Relaxed structures: I4/mmm Ca4P2O(110) on Fm-3m SrF2(110)

2 cells of Ca4P2O(110) on 4 of SrF2(110), with [1-11] along [1-10]; the film is strained by +3.4% and −4.1% in the plane and +0.8% along its normal. The learned potential PET-MAD placed the film on the substrate, for up to three pairs of terminations. DFT then relaxed up to 6 Å on each side of the interface, with the rest of the substrate held and the rest of the film rigid, and the same atoms of each slab alone.

The interface (48 Ca, 72 F, 12 O, 24 P and 36 Sr atoms), relaxed in r2SCAN+rVV10:
192
Lattice="-8.1655 0 0 -4.0827 -11.5477 0 0 0 50.4" pbc="T T F"
F -10.206 -10.194 6.985
F -6.123 -10.194 6.985
F -10.206 -7.129 6.978
F -6.123 -7.129 6.978
F -6.123 -4.42 6.985
F -2.04 -4.42 6.985
F -6.123 -1.355 6.978
F -2.04 -1.355 6.978
Sr -8.166 -5.774 7.113
Sr -4.083 -5.774 7.113
Sr -4.083 0 7.113
Sr 0 0 7.113
Sr -10.208 -8.661 8.937
Sr -6.125 -8.661 8.937
Sr -6.125 -2.887 8.937
Sr -2.042 -2.887 8.937
F -8.165 -10.101 9.025
F -4.082 -10.101 9.025
F -8.165 -7.221 9.023
F -4.082 -7.221 9.023
F -8.165 -4.327 9.025
F -4.082 -4.327 9.025
F -8.165 -1.448 9.023
F -4.082 -1.448 9.023
F -10.207 -10.102 11.027
F -6.124 -10.102 11.027
F -10.206 -7.222 11.026
F -6.123 -7.222 11.026
F -6.124 -4.328 11.027
F -2.041 -4.328 11.027
F -6.123 -1.448 11.026
F -2.041 -1.448 11.026
Sr -8.166 -5.774 11.061
Sr -4.083 -5.774 11.061
Sr -4.083 0 11.061
Sr -0.001 0 11.061
F -8.166 -10.104 13.083
F -4.083 -10.104 13.083
Sr -10.207 -8.661 13.083
Sr -6.124 -8.661 13.083
F -8.165 -7.217 13.083
F -4.083 -7.217 13.083
F -8.165 -4.33 13.083
F -4.083 -4.33 13.083
Sr -6.124 -2.887 13.083
Sr -2.041 -2.887 13.083
F -8.165 -1.444 13.083
F -4.083 -1.444 13.083
F -10.207 -10.104 15.124
F -6.124 -10.104 15.124
F -10.207 -7.217 15.124
F -6.124 -7.217 15.124
Sr -8.166 -5.774 15.124
Sr -4.083 -5.774 15.124
F -6.124 -4.33 15.124
F -2.041 -4.33 15.124
F -6.124 -1.444 15.124
F -2.041 -1.444 15.124
Sr -4.083 0 15.124
Sr 0 0 15.124
F -8.166 -10.104 17.165
F -4.083 -10.104 17.165
Sr -10.207 -8.661 17.165
Sr -6.124 -8.661 17.165
F -8.165 -7.217 17.165
F -4.083 -7.217 17.165
F -8.165 -4.33 17.165
F -4.083 -4.33 17.165
Sr -6.124 -2.887 17.165
Sr -2.041 -2.887 17.165
F -8.165 -1.444 17.165
F -4.083 -1.444 17.165
F -10.229 -10.095 19.235
F -6.122 -10.133 19.197
F -10.185 -7.229 19.213
F -6.103 -7.232 19.186
Sr -8.168 -5.794 19.209
Sr -4.05 -5.782 19.206
F -6.112 -4.363 19.212
F -2.023 -4.313 19.211
F -6.108 -1.442 19.155
F -2.087 -1.427 19.195
Sr -8.157 -0.009 19.222
Sr -4.11 -0.003 19.208
F -8.155 -1.558 21.053
Sr -6.085 -8.746 21.181
F -8.069 -7.34 21.182
F -4.064 -7.248 21.174
Sr -6.161 -2.907 21.18
Sr -2 -2.78 21.234
F -8.217 -10.165 21.309
Sr -10.22 -8.674 21.308
F -8.216 -4.426 21.312
F -3.966 -4.283 21.293
F -4.188 -1.466 21.255
F -4.081 -10.175 21.414
F -10.135 -6.913 22.959
F -2.077 -1.126 22.988
F -5.83 -7.136 23.077
F -6.482 -1.387 23.112
Sr -7.954 -6.037 23.227
Sr -3.928 -5.653 23.268
F -6.114 -4.271 23.261
Sr -4.288 -0.073 23.296
F -6.257 -9.938 23.422
F -10.306 -9.877 23.596
Sr -4.233 -11.344 23.697
F -9.225 -4.284 24.082
Ca -7.39 -2.885 24.675
Ca -5.559 -8.362 24.888
Ca -10.351 -9.093 25.892
O -4.426 -9.926 25.96
P -3.692 -6.359 26.229
O -7.055 -4.34 26.196
P -5.582 -0.754 26.229
P -7.764 -8.04 26.41
Ca -9.217 -5.109 26.455
P -1.52 -2.006 26.471
Ca -4.067 -3.191 26.635
Ca -7.164 -11.064 26.765
Ca -12.098 -11.512 27.547
Ca -6.205 -5.834 27.547
Ca -4.942 -8.637 27.87
Ca -7.174 -2.88 27.859
O -5.547 -7.088 29.334
P -10.809 -9.286 29.428
Ca -8.162 -8.121 29.394
Ca -3.205 -6.133 29.44
P -8.635 -4.986 29.447
P -4.681 -3.479 29.442
O -7.568 -1.285 29.36
P -6.561 -10.741 29.485
Ca -1.965 -2.275 29.468
Ca -5.257 -0.387 29.513
Ca -4.105 -11.44 30.962
Ca -5.126 -8.554 30.962
Ca -6.147 -5.667 30.962
Ca -7.168 -2.78 30.962
Ca -7.096 -10.977 32.559
O -4.616 -9.997 32.559
Ca -10.302 -9.016 32.559
P -7.606 -7.884 32.558
P -3.667 -6.336 32.559
Ca -9.137 -5.203 32.559
O -6.657 -4.223 32.559
Ca -4.178 -3.242 32.559
P -1.482 -2.11 32.558
P -5.709 -0.562 32.559
Ca -4.105 -11.441 34.156
Ca -5.126 -8.553 34.156
Ca -6.147 -5.667 34.156
Ca -7.167 -2.78 34.156
P -6.585 -10.771 35.752
P -10.812 -9.223 35.753
Ca -8.116 -8.09 35.754
O -5.636 -7.11 35.753
Ca -3.157 -6.129 35.753
P -8.626 -4.997 35.752
P -4.688 -3.449 35.753
Ca -1.992 -2.316 35.754
O -7.678 -1.336 35.753
Ca -5.199 -0.355 35.753
Ca -4.105 -11.44 37.35
Ca -5.126 -8.554 37.35
Ca -6.147 -5.667 37.35
Ca -7.168 -2.78 37.35
Ca -7.088 -10.973 38.887
O -4.59 -9.975 38.948
Ca -10.342 -9.031 38.879
P -7.594 -7.904 38.903
P -3.647 -6.378 38.862
Ca -9.129 -5.199 38.887
O -6.631 -4.201 38.948
Ca -4.218 -3.257 38.879
P -1.47 -2.131 38.903
P -5.688 -0.604 38.862
Ca -6.11 -5.801 40.372
Ca -8.152 -0.027 40.372
Ca -5.072 -8.682 40.78
Ca -7.113 -2.908 40.78
Ca -8.112 -8.204 41.843
Ca -1.988 -2.43 41.843
P -6.603 -10.91 41.928
P -10.693 -9.312 41.935
Ca -3.178 -6.223 41.857
P -8.645 -5.136 41.928
P -4.569 -3.538 41.935
Ca -5.219 -0.449 41.857
O -5.518 -6.943 42.199
O -7.559 -1.169 42.199
Ca -4.208 -11.061 43.398
Ca -6.249 -5.287 43.398

The strained slab of I4/mmm Ca4P2O(110) alone (48 Ca, 12 O and 24 P atoms), relaxed in r2SCAN+rVV10:
84
Lattice="-8.1655 0 0 -4.0827 -11.5477 0 0 0 32" pbc="T T F"
Ca -5.18 -8.17 6.769
Ca -7.333 -2.464 6.763
O -6.851 -4.209 7.949
O -4.377 -9.788 7.952
P -7.583 -8.089 8.221
P -3.53 -6.379 8.197
P -1.513 -2.197 8.238
P -5.597 -0.769 8.198
Ca -10.307 -9.071 8.316
Ca -9.029 -5.289 8.288
Ca -7.142 -11.127 8.351
Ca -4.094 -3.34 8.352
Ca -6.089 -5.823 9.375
Ca -8.103 -0.021 9.357
Ca -5.08 -8.722 9.78
Ca -7.124 -2.94 9.775
O -5.595 -7.112 11.197
O -7.629 -1.329 11.196
P -6.551 -10.813 11.256
P -10.781 -9.292 11.284
Ca -8.092 -8.112 11.273
Ca -3.17 -6.161 11.255
P -8.59 -5.032 11.265
P -4.662 -3.522 11.275
Ca -1.961 -2.322 11.279
Ca -5.23 -0.409 11.28
Ca -4.085 -11.461 12.806
Ca -5.106 -8.575 12.805
Ca -6.127 -5.688 12.806
Ca -7.148 -2.801 12.805
Ca -7.076 -10.998 14.403
O -4.596 -10.018 14.402
Ca -10.282 -9.037 14.402
P -7.586 -7.905 14.401
P -3.647 -6.357 14.402
Ca -9.117 -5.224 14.403
O -6.637 -4.244 14.402
Ca -4.158 -3.264 14.402
P -1.462 -2.131 14.401
P -5.689 -0.583 14.402
Ca -4.085 -11.462 15.999
Ca -5.106 -8.575 16
Ca -6.127 -5.688 15.999
Ca -7.147 -2.801 16
P -6.565 -10.792 17.595
P -10.792 -9.244 17.596
Ca -8.097 -8.111 17.597
O -5.617 -7.131 17.596
Ca -3.137 -6.15 17.596
P -8.606 -5.018 17.595
P -4.668 -3.47 17.596
Ca -1.972 -2.337 17.597
O -7.658 -1.357 17.596
Ca -5.179 -0.377 17.596
Ca -4.085 -11.461 19.194
Ca -5.106 -8.575 19.194
Ca -6.127 -5.688 19.194
Ca -7.148 -2.801 19.194
Ca -7.068 -10.994 20.73
Ca -10.322 -9.052 20.722
P -7.574 -7.926 20.747
P -3.627 -6.399 20.705
Ca -9.11 -5.22 20.73
Ca -4.198 -3.278 20.722
P -1.45 -2.152 20.747
P -5.668 -0.625 20.705
O -4.57 -9.996 20.791
O -6.611 -4.222 20.791
Ca -6.09 -5.822 22.215
Ca -8.132 -0.048 22.215
Ca -5.052 -8.703 22.623
Ca -7.093 -2.929 22.623
Ca -8.092 -8.225 23.686
Ca -3.158 -6.244 23.701
Ca -1.968 -2.451 23.686
Ca -5.199 -0.47 23.701
P -6.583 -10.931 23.772
P -10.673 -9.333 23.778
P -8.625 -5.157 23.772
P -4.549 -3.559 23.778
O -5.498 -6.964 24.042
O -7.539 -1.19 24.042
Ca -4.188 -11.082 25.242
Ca -6.229 -5.308 25.242
